Relaxed structures: amorphous Mg39Si39Ta22 oxynitride with 23% N

A learned potential made each cell by melting and quenching, and set its density. DFT then relaxed only the atoms.

A cell of the glass (Mg12N11O37Si12Ta7), relaxed in r2SCAN:
79
Lattice="10.0324 0 0 0 10.0324 0 0 0 10.0324" pbc="T T T"
O 7.227 0.421 0.236
Si 9.55 3.538 0.156
O 9.841 5.162 0.382
O 5.568 8.072 0.805
Si 1.633 8.619 0.925
Mg 9.122 7.143 1.022
O 0.058 9.034 1.124
O 9.958 2.296 1.199
O 1.726 6.956 1.173
Mg 1.875 1.573 1.408
Mg 8.857 0.555 1.492
O 6.759 5.745 1.66
N 2.741 9.602 1.742
Si 6.25 7.235 2.057
O 5.119 3.256 2.232
O 7.685 7.991 2.328
O 2.662 2.472 2.901
Mg 6.678 4.099 2.853
O 0.681 4.38 2.95
O 5.699 0.36 3.028
Ta 1.576 5.906 3.042
O 9.902 6.992 2.973
Ta 4.064 9.273 3.101
Si 3.884 3.493 3.177
O 7.644 2.391 3.321
N 3.445 5.172 3.299
N 5.208 7.51 3.338
O 2.827 7.592 3.84
N 8.4 10.029 3.809
Si 6.962 0.988 3.863
Mg 9.543 3.131 3.915
Ta 8.732 7.998 4.014
Si 4.116 6.519 4.182
N 0.699 1.535 4.374
N 3.271 0.013 4.618
O 4.077 2.985 4.772
O 6.589 4.6 4.819
Si 9.66 0.425 4.947
Ta 2.522 1.681 4.983
O 1.249 6.091 5.027
O 0.169 8.896 5.156
N 7.936 6.966 5.342
O 6.503 0.976 5.448
Mg 1.947 8.07 5.541
N 9.203 4.343 5.646
Si 7.773 5.28 5.706
N 4.321 6.228 5.825
Mg 4.953 4.238 5.979
Si 0.673 5.028 6.165
O 8.964 1.01 6.314
O 1.66 3.67 6.261
Si 7.403 0.857 6.807
N 2.367 1.135 6.966
O 3.203 8.37 7.102
O 7.386 5.254 7.348
Si 4.252 7.087 7.259
Mg 7.532 7.372 7.339
Mg 8.545 3.454 7.529
O 0.724 5.854 7.54
O 3.957 3.577 7.584
O 7.346 9.458 7.58
O 7.082 2.116 7.752
O 5.637 7.615 7.915
Ta 1.95 2.836 8.059
Ta 3.015 9.989 8.38
O 3.664 6.117 8.492
N 0.194 3.08 8.66
O 4.844 0.013 8.847
Si 4.032 4.554 8.881
O 1.888 8.748 9.323
Mg 1.439 5.838 9.363
O 7.775 7.464 9.431
Ta 6.448 8.981 9.388
O 2.488 1.456 9.507
Mg 6.422 2.384 9.62
O 2.587 4.151 9.567
O 5.428 4.261 9.566
Mg 7.049 5.369 9.667
O 7.923 3.559 10.001

A cell of the glass (Mg12N11O37Si12Ta7), relaxed in r2SCAN:
79
Lattice="10.0324 0 0 0 10.0324 0 0 0 10.0324" pbc="T T T"
O 3.679 9.279 0.105
Mg 1.842 5.253 0.626
Ta 7.58 0.809 0.729
O 8.715 7.174 0.673
O 5.717 0.673 1.114
O 1.872 7.317 1.264
Ta 8.05 5.407 1.441
Mg 9.954 8.539 1.424
Si 4.244 0.051 1.489
Si 2.131 2.235 1.618
O 7.473 3.538 1.606
O 9.964 4.939 1.666
N 8.682 0.13 2.082
O 2.405 3.919 2.132
N 3.251 1.172 2.199
N 0.685 2.108 2.562
O 5.04 3.741 2.629
O 4.332 8.919 2.626
N 7.098 6.139 2.875
Si 9.973 0.644 3.049
O 3.774 6.021 2.973
Mg 5.232 7.282 2.961
O 0.965 9.377 3.026
Si 3.672 4.42 3.116
Mg 2.152 7.151 3.292
Ta 0.425 3.98 3.394
Ta 6.738 3.508 3.468
O 8.687 3.976 3.841
Mg 2.848 9.956 3.756
O 6.748 1.797 4.026
O 1.265 5.521 4.041
O 3.255 3.809 4.527
Si 7.017 6.33 4.592
O 9.488 0.912 4.653
O 5.829 7.411 4.856
N 6.462 4.773 5.04
O 2.833 8.244 4.952
O 8.427 6.934 5.136
O 0.882 3.023 5.216
Mg 7.443 0.711 5.433
O 1.876 0.463 5.667
Si 0.577 1.516 5.749
O 4.985 2.855 6.147
Ta 2.377 4.495 6.148
Mg 4.327 7.405 6.136
O 0.426 8.376 6.086
Si 1.957 8.868 6.211
Si 5.43 4.424 6.347
Si 8.933 7.906 6.333
O 8.038 9.233 6.515
N 4.058 5.438 6.608
O 0.893 5.634 6.643
O 5.022 0.233 6.864
O 9.928 1.469 7.195
Si 5.355 1.744 7.26
O 7.029 1.77 7.273
N 2.31 3.283 7.542
N 2.764 8.44 7.642
O 6.3 4.507 7.723
N 8.856 7.003 7.803
Mg 8.438 0.477 8.015
Si 0.07 5.795 8.021
Mg 7.753 3.397 8.3
O 5.687 7.493 8.406
Mg 4.646 9.202 8.406
O 9.462 4.393 8.541
O 4.594 2.205 8.666
Mg 0.511 2.64 8.687
Mg 5.092 5.58 8.813
Si 3.204 3.132 8.991
O 1.173 6.373 9.094
Ta 7.515 7.498 9.157
O 8.511 1.942 9.526
Ta 2.043 8.192 9.515
N 7.543 9.382 9.514
O 3.612 4.609 9.628
O 0.63 9.255 9.675
N 2.008 2.475 10.007
O 6.802 5.799 10.022

A cell of the glass (Mg12N11O37Si12Ta7), relaxed in r2SCAN:
79
Lattice="10.0324 0 0 0 10.0324 0 0 0 10.0324" pbc="T T T"
Si 5.393 5.821 0.305
Mg 0.99 5.014 0.423
Si 1.172 0.718 0.486
O 7.252 2.826 0.482
Si 7.925 4.287 0.54
O 4.984 1.766 0.57
N 9.514 6.818 0.556
N 5.289 7.548 0.64
N 1.418 9.055 0.789
Ta 3.263 8.169 0.923
Mg 3.589 3.056 1.017
O 7.127 0.205 1.199
O 9.714 1.056 1.171
O 2.173 1.647 1.345
O 4.79 4.838 1.471
O 2.284 6.816 1.792
Ta 0.308 7.681 1.918
Mg 6.689 8.412 1.911
Si 8.512 0.419 2.03
Mg 6.291 1.877 2.07
O 8.173 4.636 2.123
O 0.643 4.099 2.171
O 3.853 9.386 2.21
N 8.812 8.905 2.74
Mg 1.385 2.498 2.897
Si 9.495 4.744 3.084
O 8.062 1.55 3.154
O 3.227 3.324 3.322
Mg 3.974 5.323 3.343
O 0.009 6.288 3.34
Si 4.621 9.645 3.626
O 4.82 1.274 3.682
O 5.989 8.884 3.659
O 5.668 6.003 4.17
O 0.559 1.394 4.272
Si 3.901 2.416 4.492
O 0.545 8.454 4.545
Si 8.969 8.746 4.519
N 9.275 4.079 4.6
O 2.914 6.506 4.652
O 3.532 9.151 4.75
Ta 8.835 1.762 5.02
O 8.057 7.449 5.048
Mg 0.974 6.62 5.22
Mg 1.686 10.025 5.211
O 4.787 3.481 5.354
O 6.993 2.223 5.462
O 2.96 1.678 5.577
Si 3.4 7.701 5.634
N 8.662 9.993 5.648
Ta 6.487 6.534 5.654
Si 8.792 4.384 6.18
Si 6.122 3.254 6.332
N 7.056 4.73 6.38
N 4.88 7.483 6.463
O 2.113 8.1 6.554
O 9.217 2.884 6.771
O 9.459 5.631 7.039
Mg 3.429 2.805 7.19
O 2.712 4.558 7.157
Mg 8.048 9.409 7.623
N 5.476 2.594 7.774
O 7.075 7.367 7.894
O 9.437 8.101 8.28
Ta 5.12 7.848 8.44
Mg 1.422 8.177 8.438
O 8.005 1.127 8.568
Si 2.889 5.217 8.6
O 5.85 9.68 8.551
Mg 9.537 2.318 8.663
Ta 8.664 6.421 8.752
N 4.437 5.945 8.896
O 1.046 1.109 8.959
O 1.703 6.298 8.987
O 3.397 8.601 9.015
Ta 6.22 1.487 9.155
O 9.279 4.289 9.569
O 2.587 4.054 9.736
N 7.061 5.556 9.856

A cell of the glass (Mg12N11O37Si12Ta7), relaxed in r2SCAN:
79
Lattice="10.0324 0 0 0 10.0324 0 0 0 10.0324" pbc="T T T"
O 6.44 6.742 0.033
O 4.222 1.487 0.147
O 1.86 3.628 0.204
O 3.655 5.962 0.316
O 8.877 7.796 0.348
Ta 1.214 1.751 0.365
N 1.186 6.825 0.386
Si 7.249 8.081 0.451
Si 0.396 8.329 0.725
N 7.064 4.042 0.948
O 9.547 2.217 0.952
Ta 5.386 5.159 1.007
Ta 2.034 5.295 1.224
O 6.023 1.318 1.93
O 2.237 1.483 1.928
N 4.205 3.904 1.892
O 6.75 8.698 1.858
Ta 4.169 2.024 2.033
Ta 8.53 3.508 2.046
O 0.162 4.641 2.167
O 3.992 8.511 2.311
O 0.324 8.818 2.288
Si 5.467 8.115 2.749
N 5.838 6.399 2.753
O 2.493 5.892 2.997
O 8.553 7.103 3.194
O 7.995 2.252 3.333
Si 9.407 8.473 3.597
O 7.993 4.73 3.676
Si 7.228 6.186 3.69
Mg 2.669 8.759 3.695
Mg 0.033 5.77 3.835
Ta 6.446 0.802 3.858
N 4.574 1.55 3.996
O 5.828 8.995 4.111
O 8.571 9.682 4.192
Si 2.998 5.825 4.592
O 0.497 7.828 4.561
O 1.503 5.272 5.12
O 3.051 7.37 5.108
O 4.129 4.921 5.175
O 7.078 6.58 5.263
O 3.046 9.887 5.299
Mg 7.986 3.177 5.401
Si 3.559 1.426 5.45
N 6.959 1.383 5.617
O 2.11 2.214 5.554
Mg 8.86 0.455 6.013
O 9.296 5.285 5.972
O 9.634 2.264 6.253
Mg 1.368 8.145 6.266
Mg 4.136 8.583 6.411
Si 7.814 5.848 6.538
Si 0.798 5.249 6.588
N 4.435 1.902 6.826
Si 1.109 2.415 6.832
N 6.935 4.451 6.87
Mg 4.976 5.143 6.888
Si 5.96 1.16 7.014
O 0.205 9.551 7.087
O 5.705 9.569 7.101
O 1.326 3.959 7.353
O 1.048 6.532 7.509
O 4.591 6.967 7.578
O 8.03 6.952 7.672
O 2.517 8.827 7.873
Mg 6.275 7.933 8.045
N 1.602 1.566 8.289
Si 1.308 9.883 8.252
N 6.815 1.887 8.373
Mg 3.83 2.587 8.629
Ta 7.127 3.73 8.719
Mg 2.991 7.106 8.801
O 8.861 4.446 8.927
Mg 9.472 6.308 9.008
O 5.208 4.286 9.06
O 6.891 9.202 9.422
N 0.878 9.734 9.912
Mg 6.129 0.833 10.02

A cell of the glass (Mg12N11O37Si12Ta7), relaxed in r2SCAN:
79
Lattice="10.0324 0 0 0 10.0324 0 0 0 10.0324" pbc="T T T"
O 6.201 7.094 0.093
O 7.969 5.011 0.397
N 1.373 8.406 0.624
O 7.986 9.02 0.582
O 9.692 0.864 0.72
Ta 9.077 2.57 0.88
Ta 3.384 4.842 0.885
O 5.387 1.053 1.003
Si 6.631 5.735 0.962
Si 2.802 7.568 1.043
Ta 5.906 8.971 0.961
N 5.195 4.818 1.078
Ta 9.815 9.091 1.501
N 4.22 8.272 1.767
N 2.442 6.372 2.247
O 7.472 2.4 2.276
Si 6.12 1.442 2.423
O 2.827 3.842 2.393
O 9.287 7.509 2.351
O 6.922 6.336 2.473
O 0.169 2.641 2.584
N 6.536 9.821 2.779
Mg 1.066 4.482 3.168
N 0.411 9.863 3.276
O 9.044 4.871 3.543
Ta 3.631 7.27 3.533
O 5.224 2.15 3.554
Ta 8.333 6.608 3.744
Si 0.285 1.515 3.81
Mg 4.343 3.918 3.771
Mg 7.907 3.263 3.992
O 4.5 5.855 4.205
Si 6.218 9.244 4.333
O 4.623 8.891 4.455
O 8.967 1.783 4.665
O 1.564 1.995 4.693
O 9.957 7.43 4.734
Si 0.819 8.809 4.683
N 7.068 7.845 4.804
N 2.402 8.173 4.869
O 1.318 4.571 5.172
O 6.503 3.672 5.361
O 6.474 0.339 5.51
Mg 5.01 1.893 5.633
O 3.633 3.297 5.554
Si 2.048 3.213 5.692
Mg 8.499 0.39 5.893
N 8.19 5.855 5.936
O 0.37 9.768 5.915
Mg 0.222 5.934 6.032
Si 3.611 8.821 5.991
O 3.65 0.379 6.392
Si 7.069 7.163 6.378
Si 7.044 4.695 6.465
O 4.843 8.079 6.794
O 6.089 5.912 7.126
O 1.505 2.855 7.216
Mg 1.682 0.322 7.351
O 2.486 8.419 7.409
Mg 5.822 9.757 7.356
O 7.399 8.314 7.462
O 8.079 0.984 7.679
O 7.683 3.749 7.685
O 5.653 1.858 7.864
O 0.391 6.157 8.039
Si 7.199 2.228 8.226
Mg 4.899 7.122 8.546
O 0.201 9.028 8.488
Ta 1.407 7.626 8.693
Mg 8.403 9.369 8.737
Si 1.732 2.795 8.879
Mg 9.126 4.853 8.889
O 2.312 1.272 9.01
O 5.227 9.393 9.248
Mg 4.316 1.311 9.374
O 3.027 3.66 9.404
N 3.076 6.643 9.647
N 0.293 3.345 9.652
O 7.541 2.305 9.782

A cell of the glass (Mg12N11O37Si12Ta7), relaxed in r2SCAN:
79
Lattice="10.0324 0 0 0 10.0324 0 0 0 10.0324" pbc="T T T"
O 0.781 1.671 0.215
Ta 4.855 1 0.304
N 6.553 4.677 0.398
Ta 8.261 5.583 0.486
N 8.012 7.656 0.527
Si 4.995 4.122 0.83
O 3.299 9.995 0.772
Si 9.876 2.719 1.032
O 6.218 9.895 1.267
N 4.894 2.539 1.504
Mg 1.987 8.806 1.598
O 4.247 5.195 1.825
Si 7.188 8.572 1.767
O 8.545 2.36 1.983
O 0.809 3.161 2.282
O 8.555 5.434 2.324
O 6.27 7.41 2.498
Mg 7.102 1.218 2.619
O 0.858 9.998 2.764
O 2.461 6.913 2.853
N 8.134 9.374 2.953
Mg 9.254 3.829 3.2
Si 3.533 5.608 3.229
Mg 1.526 1.725 3.412
Mg 4.35 2.727 3.473
Si 9.67 9.36 3.606
O 3.339 1.121 3.817
O 2.858 4.231 3.809
O 0.204 7.75 3.868
Mg 8.624 6.493 4.017
O 5.025 8.963 3.988
Si 5.78 7.474 4.092
O 6.053 2.005 4.31
Si 1.813 7.509 4.282
N 4.533 6.276 4.473
O 9.732 4.983 4.682
Si 3.823 9.846 4.663
N 2.497 8.843 4.964
N 7.116 7.291 5.107
O 0.786 2.569 5.19
O 9.618 9.897 5.179
O 1.938 6.283 5.35
Ta 1.244 4.359 5.58
Mg 7.835 9.062 5.741
Si 5.908 1.559 5.881
N 4.587 0.431 6.112
O 7.309 0.843 6.364
Mg 9.427 1.559 6.379
O 3.102 4.297 6.434
Ta 3.904 6.129 6.497
Mg 1.283 9.242 6.53
O 5.58 2.82 6.876
O 4.808 7.842 6.966
Mg 6.928 6.783 7.098
O 5.449 5.369 7.275
N 0.554 4.813 7.404
O 0.352 7.748 7.43
Si 4.408 9.368 7.446
O 0.777 0.79 7.61
O 8.53 2.871 7.576
O 7.857 8.472 7.685
Mg 3.768 3.061 7.754
O 2.608 6.462 7.939
O 2.855 9.333 7.886
Si 0.98 6.381 8.104
Si 9.244 4.151 8.274
N 7.912 5.274 8.294
Mg 7.216 0.567 8.394
Ta 6.43 3.947 8.474
O 5.375 9.829 8.665
O 3.406 1.669 9.02
Ta 9.15 8.436 9.133
Ta 1.81 0.527 9.175
O 6.327 2.124 9.28
O 4.488 4.104 9.279
O 8.705 0.114 9.524
O 0.139 6.504 9.525
O 1.012 8.958 9.92
N 9.442 3.957 9.972
